Relaxed structures: AlAs0.875P0.125/Ge0.9375Sn0.0625 on Ge(110)

Each layer is strained to the substrate's lattice, and an alloy is one quasirandom cell.

A superlattice of the two layers (Al32As28Ge60P4Sn4), relaxed in r2SCAN:
128
Lattice="7.9903 0 0 0 11.3 0 0 0 32.1639" pbc="T T T"
As 5.966 4.15 1.011
Al 3.981 5.604 1
As 2.011 9.858 1.006
Al 0.001 11.269 0.962
Al 3.992 11.295 1.002
As 2.019 4.139 1.076
Al 0.006 5.513 1.14
As 5.977 9.866 1.084
As 7.976 1.296 3.024
Al 2.004 2.678 3.039
Al 5.981 2.71 3
As 4.006 6.991 3.023
Al 2.002 8.388 2.995
As 4.005 1.291 3.076
As 7.977 6.996 3.086
Al 5.984 8.432 3.087
As 2.002 4.136 5.005
As 5.986 4.137 4.993
Al 7.989 5.548 5.049
Al 3.993 5.558 5.003
As 2.002 9.81 4.995
P 5.984 9.809 5.034
Al 7.944 11.167 5.014
Al 4.036 11.194 5.081
P 4.001 1.312 7.001
As 7.984 1.317 6.987
Al 2.041 2.687 6.981
Al 5.949 2.695 6.981
As 4.001 6.982 6.99
As 7.981 6.985 7.016
Al 1.996 8.383 6.982
Al 5.992 8.414 6.96
As 2.004 4.135 8.965
As 5.985 4.136 8.964
Al 3.999 5.565 8.987
Al 7.984 5.552 8.991
As 2.006 9.812 8.966
As 5.983 9.813 8.968
Al 3.997 11.245 8.952
Al 7.988 11.211 8.985
As 4 1.313 10.989
As 7.984 1.315 10.99
Al 2.001 2.723 10.965
Al 5.989 2.731 10.962
As 4.002 6.985 10.986
As 7.982 6.986 10.984
Al 2.003 8.394 10.963
Al 5.986 8.425 10.989
P 5.983 9.815 12.917
As 2.005 4.131 12.952
As 5.985 4.13 12.96
Al 0 5.535 12.961
Al 3.995 5.549 12.97
As 2.006 9.815 12.951
Al 4.038 11.2 13.002
Al 7.946 11.165 12.97
P 4.008 1.316 14.937
As 7.981 1.335 14.946
Al 2.05 2.698 14.942
As 4.006 7.022 14.936
As 7.98 7.02 14.903
Al 5.995 8.473 14.875
Al 5.943 2.727 14.975
Al 1.996 8.426 14.962
Ge 2.007 4.241 16.864
Ge 5.985 4.249 16.921
Ge 0.01 5.647 16.937
Ge 1.999 9.911 16.927
Ge 5.994 9.919 16.861
Ge 0.002 0.019 17.03
Ge 3.995 0.036 16.957
Ge 3.986 5.659 16.992
Ge 5.992 8.495 18.84
Ge 3.976 1.545 18.9
Ge 2.008 2.966 18.933
Ge 0.024 7.127 18.881
Ge 3.978 7.131 18.949
Ge 0.022 1.545 18.963
Ge 5.984 2.924 18.971
Ge 2.006 8.585 18.983
Ge 7.987 5.676 20.85
Ge 3.918 0.212 20.936
Ge 0.088 0.178 20.989
Ge 2.014 4.312 20.977
Ge 5.976 4.304 20.986
Ge 3.998 5.755 20.989
Ge 2.022 10.016 20.987
Sn 5.981 9.99 20.953
Ge 0.017 1.527 23.028
Ge 3.982 1.532 23.006
Ge 5.996 2.931 23.025
Ge 1.997 2.953 23.033
Sn 0.015 7.135 22.988
Ge 3.975 7.144 23.028
Ge 2.083 8.665 23.022
Ge 5.902 8.588 23.109
Ge 0.004 0.106 25.038
Ge 3.993 0.131 25.041
Ge 3.978 5.736 25.037
Ge 2.013 4.307 25.065
Ge 5.978 4.312 25.064
Ge 0.016 5.664 25.102
Ge 2.015 10.007 25.063
Ge 5.977 10.005 25.072
Ge 0.016 1.529 27.046
Ge 3.982 1.528 27.041
Ge 0.018 7.134 27.033
Ge 3.983 7.137 27.042
Ge 5.994 8.508 27.003
Ge 2.014 2.932 27.068
Ge 5.978 2.91 27.074
Ge 2.004 8.583 27.073
Ge 7.986 5.702 29
Ge 0.087 0.19 29.086
Ge 3.919 0.216 29.077
Ge 2.011 4.334 29.087
Ge 5.977 4.326 29.077
Ge 3.998 5.776 29.086
Ge 2.02 10.026 29.08
Sn 5.983 9.996 29.126
Ge 1.996 2.902 31.102
Ge 5.994 2.859 31.06
Ge 2.071 8.587 31.064
Ge 0.021 1.47 31.158
Ge 3.975 1.473 31.169
Sn 0.026 7.034 31.208
Ge 3.959 7.067 31.178
Ge 5.907 8.493 31.224
